Relaxed structures from a DFT study of interstitial H in amorphous InGaZnO4 (cooled at 270 K/ps)

They can include metastable forms and reference structures, such as a clean host or a free molecule. Learned potentials proposed many of the starting structures, and made any amorphous part.

A periodic cell (Ga24HIn24O96Zn24, charge +1), relaxed in r2SCAN:
169
Lattice="12.9558 0 0 0 12.9558 0 0 0 12.9558" pbc="T T T"
O 4.553 4.419 0.15
O 9.463 6.804 0.302
Ga 10.153 5.136 0.367
Zn 4.588 11.906 0.363
O 10.504 1.6 0.6
Zn 4.44 2.103 0.684
Zn 7.39 3.48 0.673
Ga 1.956 10.763 0.854
Ga 5.212 6.013 0.978
O 6.014 10.595 0.964
O 7.901 12.827 1.098
Zn 12.402 0.073 1.269
O 2.561 1.437 1.276
O 11.644 4.556 1.286
In 0.44 5.762 1.433
O 3.655 6.969 1.357
O 9.751 9.707 1.402
O 9.123 3.987 1.533
O 1.763 4.176 1.47
O 12.198 7.658 1.484
O 4.917 0.285 1.701
O 0.483 11.389 1.654
O 6.136 2.578 1.826
Zn 9.924 7.826 1.829
Ga 11.07 2.832 1.874
O 12.654 1.835 2.041
In 11.762 10.233 1.973
O 3.267 10.297 2.036
Zn 9.056 11.479 2.045
Ga 6.614 0.76 2.192
Ga 1.371 2.534 2.174
H 8.943 4.43 2.375
O 6.179 5.397 2.422
O 10.857 12.172 2.358
Zn 3.727 8.378 2.651
Ga 6.081 10.279 2.824
O 5.666 8.525 2.941
Zn 3.374 0.619 2.986
Ga 5.726 3.77 3.258
O 7.788 10.779 3.306
O 1 6.258 3.391
O 10.413 2.459 3.55
O 10.24 7.009 3.478
Zn 10.779 0.558 3.7
O 3.978 3.975 3.693
Zn 6.165 6.871 3.777
In 12.293 7.42 3.8
O 12.352 9.489 3.801
O 7.235 0.608 3.895
Zn 2.759 5.543 3.891
Ga 3.198 10.809 3.862
O 5 11.326 3.933
O 1.682 2.152 3.95
O 2.24 12.322 4.085
O 4.478 1.51 4.373
O 7.189 3.445 4.382
O 2.998 9.073 4.416
O 4.381 6.578 4.703
Ga 8.027 1.847 5.037
Ga 3.152 2.767 4.971
O 7.551 6.612 5.025
Ga 8.355 11.22 4.964
O 9.464 12.754 5.1
Zn 11.208 3.019 5.215
In 9.338 7.655 5.266
In 5.519 12.909 5.285
In 1.125 0.559 5.402
O 11.977 0.894 5.41
O 9.371 9.773 5.491
O 2.421 4.497 5.643
In 8.157 4.719 5.708
Ga 4.019 8.174 5.651
Zn 12.324 9.647 5.681
O 11.535 7.71 5.845
O 9.356 2.789 6.026
O 12.194 4.302 6.202
O 7.068 11.571 6.236
O 2.494 1.718 6.433
Zn 4.036 5.518 6.41
O 9.78 5.821 6.436
O 5.368 9.207 6.37
Ga 10.802 12.791 6.397
O 6.869 1.385 6.486
Ga 1.006 4.531 6.83
O 11.422 11.122 6.799
Ga 11.58 6.093 6.881
O 0.829 9.518 6.938
O 4.272 12.311 6.852
O 3.178 7.194 6.962
O 0.392 6.214 7.42
O 8.457 8.135 7.456
Ga 6.63 8.426 7.512
O 0.922 12.601 7.506
O 7.424 4.553 7.608
In 9.775 9.839 7.553
O 4.845 4.346 7.656
O 9.806 0.517 7.849
In 7.73 12.757 7.764
Zn 10.286 2.468 7.92
In 1.541 7.899 7.929
In 6.225 2.666 8.027
In 4.731 10.656 7.951
In 2.99 0.532 8.11
O 5.648 7.021 8.119
Zn 8.83 6.174 8.215
O 1.745 3.737 8.286
In 0.003 10.709 8.39
O 12.122 2.146 8.655
O 10.728 6.4 8.831
O 11.345 9.287 8.766
O 3.32 9.371 8.823
Ga 0.032 0.577 8.864
O 4.349 1.973 8.941
Ga 6.263 5.411 8.877
O 6.356 9.669 8.898
O 8.793 11.154 8.922
O 9.674 3.8 9.115
O 6.997 0.93 9.287
In 3.558 3.977 9.27
In 4.204 7.61 9.612
O 3.956 12.051 9.564
O 11.905 12.209 9.637
O 1.588 1.023 9.816
O 7.722 6.252 9.794
O 2.094 7.13 9.784
O 6.466 3.625 9.918
Ga 10.949 7.938 9.899
In 0.705 3.073 9.967
Ga 10.878 4.891 9.968
In 9.894 12.658 9.953
O 4.751 5.619 10.146
Zn 7.865 9.742 10.068
O 12.646 4.839 10.166
O 0.954 10.483 10.227
In 5.204 0.686 10.469
Ga 0.969 6.045 10.735
In 2.962 10.466 10.684
In 8.418 3.312 10.767
O 9.391 8.427 10.789
O 2.247 4.445 10.87
O 12.351 7.348 10.893
O 10.037 1.492 10.972
Zn 12.652 11.34 11.407
Zn 5.618 4.479 11.503
O 4.186 8.799 11.491
O 10.076 4.576 11.597
O 3.92 1.704 11.824
In 7.984 6.773 11.763
O 5.843 12.248 11.825
O 9.061 12.068 11.893
Zn 11.759 1.698 11.972
O 0.505 2.559 11.977
O 7.584 9.796 11.983
In 1.921 0.92 12.099
O 7.421 4.755 12.213
O 12.892 0.022 12.334
O 7.689 2.048 12.296
Zn 9.678 9.698 12.352
O 11.637 10.075 12.5
O 2.809 11.811 12.476
Ga 9.059 0.89 12.644
O 1.329 6.471 12.567
In 12.85 8.363 12.56
Ga 7.303 11.547 12.621
Zn 2.624 4.33 12.72
Zn 2.954 7.774 12.704
Zn 5.815 9.031 12.705
O 6.2 7.164 12.84
O 1.716 9.278 12.762

A periodic cell (Ga24HIn24O96Zn24, charge +1), relaxed in HSE06:
169
Lattice="12.9558 0 0 0 12.9558 0 0 0 12.9558" pbc="T T T"
O 4.543 4.449 0.147
O 9.446 6.797 0.312
Ga 10.15 5.138 0.369
Zn 4.593 11.92 0.363
O 10.517 1.608 0.582
Zn 4.44 2.076 0.683
Zn 7.407 3.473 0.673
Ga 1.958 10.749 0.857
Ga 5.216 6.035 0.965
O 6.014 10.605 0.964
O 7.9 12.843 1.091
Zn 12.43 0.063 1.271
O 2.569 1.427 1.27
O 11.643 4.547 1.266
In 0.431 5.744 1.429
O 3.673 6.998 1.352
O 9.768 9.716 1.412
O 9.123 4.001 1.534
O 1.753 4.17 1.462
O 12.194 7.615 1.475
O 4.929 0.291 1.712
O 0.484 11.368 1.656
O 6.137 2.587 1.826
Zn 9.909 7.83 1.828
Ga 11.095 2.822 1.857
O 12.675 1.834 2.015
O 3.261 10.301 2.048
In 11.755 10.253 1.992
Zn 9.059 11.498 2.041
Ga 6.624 0.772 2.197
Ga 1.387 2.526 2.163
O 10.866 12.181 2.347
H 8.952 4.442 2.373
O 6.161 5.419 2.418
Zn 3.748 8.394 2.659
Ga 6.088 10.294 2.822
Zn 3.372 0.613 2.998
O 5.681 8.545 2.962
Ga 5.716 3.796 3.241
O 7.792 10.797 3.307
O 0.978 6.246 3.381
O 10.444 2.459 3.527
O 10.236 7.02 3.477
Zn 10.766 0.556 3.708
O 3.978 3.967 3.708
Zn 6.165 6.879 3.786
In 12.282 7.413 3.777
O 12.34 9.472 3.794
O 7.246 0.644 3.9
O 1.695 2.128 3.935
Zn 2.742 5.53 3.892
Ga 3.206 10.808 3.871
O 5.003 11.333 3.936
O 2.236 12.309 4.1
O 4.473 1.49 4.393
O 7.153 3.496 4.397
O 3.012 9.08 4.434
O 4.372 6.581 4.706
Ga 7.964 1.907 5.044
Ga 3.147 2.749 4.967
O 7.566 6.617 5.023
Ga 8.368 11.202 4.968
O 9.509 12.689 5.084
Zn 11.185 3.019 5.206
In 9.346 7.647 5.263
In 5.523 12.902 5.292
In 1.126 0.547 5.401
O 11.99 0.872 5.416
O 9.349 9.743 5.518
O 2.403 4.48 5.638
In 8.142 4.741 5.733
Ga 4.025 8.172 5.662
Zn 12.33 9.621 5.682
O 11.543 7.686 5.823
O 9.329 2.803 6.002
O 12.18 4.297 6.199
O 7.087 11.603 6.226
O 2.478 1.707 6.429
Zn 4.011 5.503 6.396
O 9.77 5.834 6.447
O 5.364 9.203 6.39
Ga 10.817 12.761 6.39
O 6.849 1.406 6.495
Ga 0.989 4.516 6.823
O 11.427 11.095 6.807
Ga 11.575 6.085 6.869
O 4.286 12.312 6.863
O 3.193 7.191 6.976
O 0.817 9.487 6.961
O 0.384 6.199 7.41
O 8.449 8.146 7.492
Ga 6.628 8.456 7.543
O 0.929 12.581 7.502
O 7.405 4.557 7.616
In 9.779 9.831 7.565
O 4.838 4.358 7.662
O 9.813 0.509 7.831
In 7.74 12.774 7.755
In 1.537 7.865 7.913
Zn 10.298 2.446 7.952
In 6.203 2.67 8.038
In 4.721 10.659 7.955
In 2.992 0.532 8.099
Zn 8.827 6.213 8.23
O 5.668 7.061 8.192
O 1.737 3.741 8.281
In 0.005 10.69 8.395
O 12.144 2.127 8.652
O 10.729 6.399 8.843
O 11.336 9.281 8.78
O 3.337 9.37 8.833
Ga 0.053 0.561 8.858
O 4.331 1.981 8.938
Ga 6.253 5.416 8.884
O 6.378 9.741 8.879
O 8.815 11.171 8.91
O 9.68 3.78 9.134
O 6.953 0.917 9.256
In 3.545 3.98 9.256
In 4.174 7.603 9.624
O 3.946 12.052 9.559
O 11.92 12.198 9.628
O 1.601 1.022 9.799
O 7.736 6.197 9.822
O 2.072 7.127 9.773
O 6.449 3.625 9.917
Ga 10.945 7.935 9.915
In 9.921 12.646 9.942
In 0.707 3.069 9.955
Ga 10.875 4.892 9.972
O 4.728 5.614 10.136
Zn 7.868 9.785 10.073
O 12.639 4.824 10.184
O 0.971 10.486 10.217
In 5.187 0.672 10.449
Ga 0.959 6.038 10.737
In 2.967 10.47 10.671
In 8.391 3.378 10.763
O 9.384 8.422 10.8
O 2.243 4.442 10.853
O 12.343 7.343 10.912
O 10.081 1.461 10.952
Zn 12.666 11.321 11.409
Zn 5.601 4.5 11.5
O 4.17 8.804 11.487
O 10.047 4.616 11.591
O 3.925 1.672 11.822
In 7.987 6.765 11.771
O 5.844 12.272 11.826
O 0.527 2.532 11.946
O 9.056 12.085 11.879
Zn 11.787 1.664 11.968
O 7.587 9.831 11.983
In 1.934 0.912 12.085
O 7.395 4.764 12.226
O 12.93 0.001 12.336
O 7.737 2.078 12.273
Zn 9.677 9.7 12.358
O 11.639 10.062 12.497
O 2.813 11.786 12.476
Ga 9.088 0.906 12.603
O 1.331 6.445 12.568
In 12.831 8.349 12.578
Ga 7.302 11.577 12.619
Zn 2.621 4.362 12.712
Zn 2.936 7.78 12.71
Zn 5.821 9.047 12.688
O 6.211 7.181 12.828
O 1.683 9.259 12.791

A periodic cell (Ga24HIn24O96Zn24, charge -1), relaxed in r2SCAN:
169
Lattice="12.9558 0 0 0 12.9558 0 0 0 12.9558" pbc="T T T"
O 4.581 4.443 0.084
O 9.52 6.641 0.27
Ga 10.098 4.919 0.429
Zn 4.557 11.896 0.369
O 10.512 1.41 0.641
Zn 4.423 2.11 0.673
Zn 7.54 3.425 0.713
Ga 1.905 10.817 0.828
Ga 5.229 6.016 0.938
O 5.977 10.566 0.951
O 7.866 12.753 1.091
Zn 12.235 0.154 1.159
O 2.481 1.466 1.266
O 3.686 7.002 1.303
O 9.755 9.673 1.342
O 11.636 4.552 1.447
In 0.383 5.748 1.415
O 12.195 7.724 1.448
O 1.744 4.174 1.459
O 9.203 3.769 1.55
O 0.43 11.473 1.6
O 4.882 0.302 1.684
Zn 9.983 7.754 1.721
O 6.127 2.583 1.786
Ga 10.8 2.809 1.975
In 11.778 10.22 1.952
O 3.228 10.344 2.01
Zn 9.04 11.408 2.037
Ga 6.596 0.763 2.163
O 12.497 1.863 2.158
Ga 1.24 2.541 2.156
O 6.164 5.413 2.398
O 10.819 12.099 2.402
Zn 3.704 8.412 2.601
Ga 6.067 10.288 2.818
O 5.639 8.538 2.921
Zn 3.313 0.665 2.962
Ga 5.76 3.774 3.227
O 1.025 6.311 3.343
O 7.77 10.763 3.32
O 10.261 7.144 3.466
Zn 10.869 0.479 3.724
O 10.227 2.299 3.69
O 4.003 3.987 3.664
Zn 6.162 6.88 3.737
In 12.309 7.455 3.8
O 12.444 9.526 3.786
Ga 3.191 10.842 3.837
O 7.237 0.617 3.861
O 1.679 2.158 3.923
Zn 2.767 5.553 3.858
O 4.994 11.349 3.919
O 2.219 12.339 4.085
O 4.457 1.51 4.344
O 7.174 3.415 4.396
O 3.003 9.1 4.377
O 4.382 6.59 4.667
Ga 3.157 2.79 4.934
Ga 8.161 1.838 4.969
O 7.522 6.654 5.012
Ga 8.348 11.241 4.969
Zn 11.161 3.022 5.249
O 9.422 12.804 5.162
In 9.333 7.676 5.265
In 5.541 12.952 5.264
In 1.134 0.585 5.413
O 11.99 0.891 5.426
O 9.413 9.823 5.449
O 2.44 4.509 5.612
In 8.148 4.746 5.632
Ga 4.035 8.197 5.599
Zn 12.319 9.683 5.668
O 11.539 7.759 5.833
O 9.357 2.824 6.121
O 12.207 4.297 6.184
O 7.052 11.581 6.239
O 9.794 5.796 6.332
O 5.385 9.219 6.333
O 6.912 1.407 6.446
O 2.509 1.752 6.421
Zn 4.051 5.554 6.4
Ga 10.793 12.837 6.437
Ga 1.015 4.55 6.793
O 11.427 11.165 6.789
O 4.282 12.34 6.834
Ga 11.585 6.14 6.882
O 3.173 7.233 6.897
O 0.83 9.552 6.937
O 0.445 6.257 7.297
O 8.466 8.169 7.378
Ga 6.648 8.394 7.463
In 9.771 9.847 7.523
O 0.931 12.65 7.523
O 4.848 4.35 7.635
O 7.438 4.567 7.565
In 7.757 12.81 7.73
O 9.82 0.575 7.891
In 1.56 7.922 7.906
In 4.767 10.672 7.912
Zn 10.282 2.578 7.992
In 6.238 2.681 7.999
O 5.615 6.999 8.021
In 2.997 0.563 8.107
O 1.741 3.789 8.281
Zn 8.945 5.9 8.256
In 12.947 10.727 8.393
O 10.817 6.459 8.636
O 12.103 2.182 8.695
Ga 6.286 5.436 8.839
O 3.347 9.397 8.804
O 11.317 9.352 8.769
Ga 0.034 0.618 8.893
O 4.355 2.006 8.943
O 6.329 9.6 8.888
O 8.76 11.172 8.88
O 9.68 3.96 9.2
O 6.978 0.945 9.267
In 3.564 4.015 9.268
O 3.979 12.08 9.538
In 4.261 7.638 9.582
O 11.912 12.228 9.62
O 7.698 6.375 9.707
O 2.179 7.092 9.715
O 1.59 1.099 9.812
Ga 10.947 7.904 9.823
O 6.533 3.636 9.892
In 9.901 12.603 9.948
In 0.669 3.155 9.963
Zn 7.868 9.699 10.025
O 4.806 5.631 10.133
O 12.622 4.938 10.155
O 0.993 10.561 10.208
Ga 10.822 5.02 10.261
In 5.201 0.714 10.478
Ga 0.984 6.107 10.696
O 12.521 7.546 10.702
O 9.425 8.532 10.75
In 2.992 10.5 10.664
In 8.461 3.164 10.788
O 9.931 1.431 10.945
O 2.254 4.478 10.863
H 10.14 6.265 10.959
Zn 12.696 11.4 11.413
Zn 5.742 4.513 11.493
O 4.182 8.797 11.473
In 8.089 6.762 11.697
O 3.884 1.716 11.824
O 10.422 3.928 11.827
O 5.811 12.244 11.819
O 7.519 9.769 11.939
O 9.06 11.968 11.893
Zn 11.568 2.143 12.014
O 0.464 2.649 11.979
In 1.856 0.973 12.093
O 7.603 4.694 12.159
O 12.886 0.096 12.287
O 7.634 1.941 12.317
Zn 9.702 9.809 12.295
O 1.288 6.502 12.548
In 12.834 8.384 12.507
O 11.668 10.124 12.479
O 2.798 11.83 12.451
Ga 7.254 11.497 12.609
Ga 9.038 0.802 12.658
Zn 2.627 4.321 12.715
Zn 2.922 7.793 12.677
Zn 5.82 8.975 12.672
O 6.261 7.108 12.775
O 1.701 9.301 12.765

A periodic cell (Ga24HIn24O96Zn24, charge -1), relaxed in HSE06:
169
Lattice="12.9558 0 0 0 12.9558 0 0 0 12.9558" pbc="T T T"
O 4.588 4.479 0.076
O 9.514 6.639 0.269
Ga 10.1 4.923 0.42
Zn 4.567 11.9 0.373
O 10.533 1.415 0.61
Zn 4.424 2.072 0.67
Zn 7.559 3.422 0.718
Ga 1.906 10.81 0.829
Ga 5.239 6.042 0.928
O 5.985 10.572 0.956
Zn 12.268 0.156 1.145
O 7.87 12.768 1.094
O 2.504 1.462 1.255
O 3.707 7.031 1.297
O 1.749 4.177 1.443
O 11.649 4.551 1.406
In 0.385 5.737 1.412
O 12.197 7.681 1.445
O 9.777 9.681 1.355
O 9.229 3.762 1.537
O 0.44 11.453 1.622
O 4.897 0.3 1.699
Zn 9.985 7.755 1.718
O 6.129 2.59 1.79
Ga 10.844 2.814 1.945
In 11.774 10.248 1.971
O 3.222 10.344 2.022
Zn 9.047 11.422 2.042
O 12.538 1.877 2.09
Ga 1.271 2.541 2.137
Ga 6.605 0.774 2.173
O 6.147 5.428 2.397
O 10.826 12.119 2.39
Zn 3.725 8.429 2.608
Ga 6.076 10.299 2.82
O 5.653 8.555 2.944
Zn 3.309 0.657 2.974
Ga 5.742 3.793 3.212
O 1.001 6.294 3.341
O 7.774 10.783 3.327
O 10.26 7.145 3.464
Zn 10.838 0.484 3.737
O 10.312 2.327 3.655
O 3.996 3.976 3.678
Zn 6.162 6.885 3.744
In 12.298 7.449 3.779
O 12.421 9.509 3.782
Ga 3.195 10.835 3.844
O 7.233 0.649 3.878
O 1.688 2.135 3.906
Zn 2.752 5.542 3.865
O 4.995 11.349 3.923
O 2.221 12.325 4.103
O 4.449 1.491 4.366
O 7.13 3.46 4.415
O 3.017 9.101 4.395
O 4.376 6.588 4.674
Ga 3.146 2.77 4.932
Ga 8.057 1.89 5.008
O 7.54 6.658 5.002
Ga 8.354 11.226 4.981
Zn 11.144 3.045 5.231
O 9.454 12.748 5.151
In 9.342 7.666 5.259
In 5.527 12.936 5.274
In 1.129 0.566 5.41
O 12.001 0.852 5.433
O 9.378 9.79 5.486
O 2.422 4.49 5.61
Ga 4.043 8.191 5.612
In 8.131 4.766 5.653
Zn 12.323 9.656 5.673
O 11.543 7.736 5.815
O 9.323 2.83 6.082
O 12.189 4.295 6.199
O 7.06 11.614 6.234
O 9.785 5.804 6.337
O 2.489 1.734 6.416
Zn 4.025 5.534 6.391
O 5.383 9.212 6.353
Ga 10.799 12.806 6.433
O 6.873 1.42 6.471
Ga 1 4.542 6.79
O 11.422 11.134 6.801
O 4.284 12.331 6.847
Ga 11.579 6.135 6.882
O 3.184 7.226 6.908
O 0.821 9.527 6.957
O 0.44 6.249 7.285
O 8.461 8.153 7.414
Ga 6.647 8.418 7.498
In 9.772 9.828 7.543
O 0.933 12.628 7.523
O 4.839 4.36 7.649
O 7.418 4.586 7.569
In 7.758 12.815 7.733
O 9.818 0.572 7.871
In 1.557 7.896 7.889
In 4.757 10.668 7.92
Zn 10.285 2.563 8.007
In 6.218 2.688 8.021
In 2.994 0.559 8.097
O 5.621 7.038 8.089
Zn 8.925 5.973 8.249
O 1.737 3.792 8.273
In 12.943 10.713 8.394
O 10.819 6.461 8.639
O 12.115 2.161 8.686
Ga 6.276 5.443 8.849
O 11.317 9.336 8.779
O 3.368 9.391 8.817
Ga 0.05 0.603 8.889
O 4.34 2.01 8.941
O 6.366 9.679 8.864
O 8.791 11.19 8.873
O 6.936 0.927 9.246
O 9.675 3.95 9.196
In 3.551 4.009 9.263
O 3.969 12.076 9.535
In 4.223 7.619 9.599
O 11.92 12.222 9.619
O 7.693 6.355 9.731
O 2.148 7.095 9.708
O 1.604 1.098 9.789
Ga 10.943 7.9 9.843
In 0.664 3.152 9.939
O 6.539 3.633 9.893
In 9.921 12.613 9.939
Zn 7.879 9.742 10.034
O 12.616 4.928 10.149
O 4.785 5.616 10.129
Ga 10.816 5.026 10.231
O 1.004 10.542 10.189
In 5.179 0.694 10.46
Ga 0.97 6.099 10.7
O 12.495 7.522 10.746
In 2.993 10.5 10.653
In 8.461 3.189 10.79
O 2.244 4.47 10.849
O 9.42 8.536 10.759
O 9.924 1.439 10.915
H 10.131 6.27 10.949
Zn 12.714 11.368 11.408
Zn 5.747 4.522 11.488
O 4.172 8.796 11.468
In 8.092 6.753 11.703
O 3.885 1.69 11.816
O 10.408 3.948 11.808
O 5.819 12.274 11.829
O 0.446 2.61 11.923
O 7.525 9.808 11.941
O 9.065 11.991 11.884
Zn 11.542 2.193 11.994
In 1.865 0.975 12.071
O 7.601 4.698 12.164
O 0.015 0.036 12.302
O 7.664 1.958 12.313
Zn 9.705 9.818 12.303
O 2.819 11.792 12.449
O 1.303 6.477 12.548
In 12.819 8.375 12.532
O 11.671 10.112 12.482
Ga 9.056 0.815 12.64
Ga 7.258 11.529 12.612
Zn 2.646 4.38 12.706
Zn 2.908 7.803 12.684
Zn 5.83 8.993 12.655
O 6.281 7.128 12.774
O 1.672 9.287 12.792

A periodic cell (Ga24HIn24O96Zn24, charge +1), relaxed in r2SCAN:
169
Lattice="12.9558 0 0 0 12.9558 0 0 0 12.9558" pbc="T T T"
O 4.467 4.365 0.133
Ga 10.161 5.092 0.383
O 9.333 6.721 0.425
Zn 4.595 11.898 0.378
O 10.574 1.383 0.624
Zn 4.434 2.185 0.644
Ga 1.953 10.788 0.829
Ga 5.13 5.949 0.969
O 6.028 10.572 0.952
O 7.916 12.798 1.053
O 2.538 1.492 1.224
O 11.7 4.558 1.236
Zn 12.347 0.1 1.251
O 9.287 3.742 1.282
Zn 7.471 4.209 1.313
In 0.421 5.794 1.42
O 3.625 6.954 1.374
O 9.773 9.709 1.358
O 1.739 4.198 1.466
O 12.197 7.73 1.459
O 0.481 11.42 1.627
O 4.914 0.331 1.672
O 6.24 2.576 1.733
Zn 9.912 7.836 1.82
Ga 10.885 2.838 1.852
In 11.796 10.205 1.956
O 3.287 10.328 1.998
Zn 9.082 11.459 2.031
Ga 6.64 0.755 2.143
O 12.564 1.876 2.078
Ga 1.292 2.552 2.12
O 6.165 5.253 2.373
O 10.871 12.111 2.408
Zn 3.749 8.406 2.618
Ga 6.124 10.253 2.811
Zn 3.366 0.704 2.936
O 5.693 8.496 2.911
O 7.827 10.749 3.292
Ga 5.626 3.429 3.368
O 1.005 6.308 3.368
O 10.269 7.077 3.484
O 10.334 2.392 3.581
O 3.934 4.027 3.635
Zn 10.864 0.543 3.687
Zn 6.167 6.795 3.713
O 7.253 0.586 3.849
Zn 2.756 5.603 3.849
In 12.305 7.455 3.809
O 12.415 9.519 3.802
Ga 3.256 10.84 3.823
O 1.725 2.113 3.877
O 5.056 11.344 3.898
O 2.342 12.374 4.074
O 4.622 1.69 4.262
O 7.197 3.369 4.378
O 3.039 9.106 4.381
O 4.401 6.579 4.666
Ga 3.119 2.832 4.921
Ga 8.368 11.233 4.948
Ga 8.143 1.789 4.996
O 7.558 6.582 4.962
O 9.445 12.805 5.115
In 5.553 0.005 5.233
Zn 11.192 3.061 5.172
In 9.324 7.658 5.255
In 1.152 0.558 5.375
O 12.011 0.879 5.395
O 9.38 9.787 5.483
O 2.406 4.529 5.612
Ga 4.044 8.179 5.608
In 8.159 4.696 5.656
Zn 12.334 9.671 5.678
O 11.533 7.743 5.855
O 9.383 2.803 6.045
O 12.198 4.326 6.162
O 7.065 11.566 6.201
O 5.385 9.201 6.349
O 2.575 1.709 6.35
Zn 4.047 5.523 6.385
O 9.777 5.816 6.397
Ga 10.812 12.811 6.393
O 6.918 1.378 6.45
Ga 0.999 4.559 6.811
O 11.432 11.142 6.79
O 4.311 12.337 6.798
Ga 11.574 6.119 6.862
O 3.181 7.199 6.902
O 0.846 9.537 6.933
O 0.392 6.231 7.415
O 8.456 8.121 7.435
Ga 6.631 8.428 7.51
In 9.782 9.84 7.536
O 0.96 12.624 7.476
O 4.86 4.349 7.635
O 7.434 4.568 7.58
In 7.736 12.735 7.734
O 9.812 0.529 7.846
Zn 10.287 2.489 7.896
In 1.571 7.912 7.906
In 4.746 10.665 7.906
In 6.27 2.659 8.008
In 3.019 0.546 8.07
O 5.656 7.027 8.144
O 1.744 3.716 8.24
Zn 8.817 6.154 8.185
In 0.008 10.719 8.382
O 12.124 2.146 8.639
Ga 0.059 0.59 8.836
O 10.729 6.426 8.773
O 11.347 9.31 8.759
O 3.358 9.363 8.812
O 4.377 1.977 8.907
Ga 6.262 5.395 8.872
O 6.381 9.697 8.868
O 8.812 11.155 8.907
O 9.687 3.789 9.127
In 3.557 3.965 9.236
O 6.998 0.903 9.253
O 3.969 12.052 9.514
In 4.22 7.596 9.636
O 11.918 12.239 9.621
O 1.612 1.046 9.784
O 7.731 6.198 9.804
O 2.116 7.121 9.752
In 0.697 3.084 9.938
O 6.505 3.608 9.92
Ga 10.874 4.936 9.923
Ga 10.952 7.946 9.874
In 9.902 12.694 9.924
O 4.76 5.58 10.147
Zn 7.886 9.725 10.052
O 12.633 4.843 10.168
O 0.982 10.508 10.205
In 5.222 0.664 10.439
Ga 0.968 6.058 10.704
In 2.992 10.469 10.664
In 8.438 3.391 10.819
O 2.234 4.45 10.824
O 12.381 7.373 10.84
O 9.404 8.396 10.788
O 10.011 1.531 11.009
Zn 12.671 11.358 11.387
Zn 5.599 4.419 11.517
O 9.966 4.846 11.515
O 4.197 8.782 11.496
O 3.951 1.701 11.784
In 8.002 6.654 11.781
O 9.062 12.031 11.833
O 5.828 12.215 11.808
Zn 11.787 1.687 11.979
O 0.521 2.572 11.957
O 7.58 9.761 11.964
In 1.948 0.923 12.067
O 7.615 1.835 12.113
O 12.93 0.032 12.317
O 7.364 4.623 12.332
Zn 9.693 9.689 12.319
O 2.827 11.816 12.448
O 1.33 6.481 12.541
In 12.86 8.381 12.52
O 11.65 10.088 12.45
Ga 9.11 0.804 12.649
Ga 7.293 11.506 12.585
Zn 2.525 4.301 12.686
Zn 2.948 7.772 12.703
Zn 5.846 8.967 12.714
O 6.167 7.078 12.832
O 1.726 9.288 12.754
H 7.149 2.251 12.853
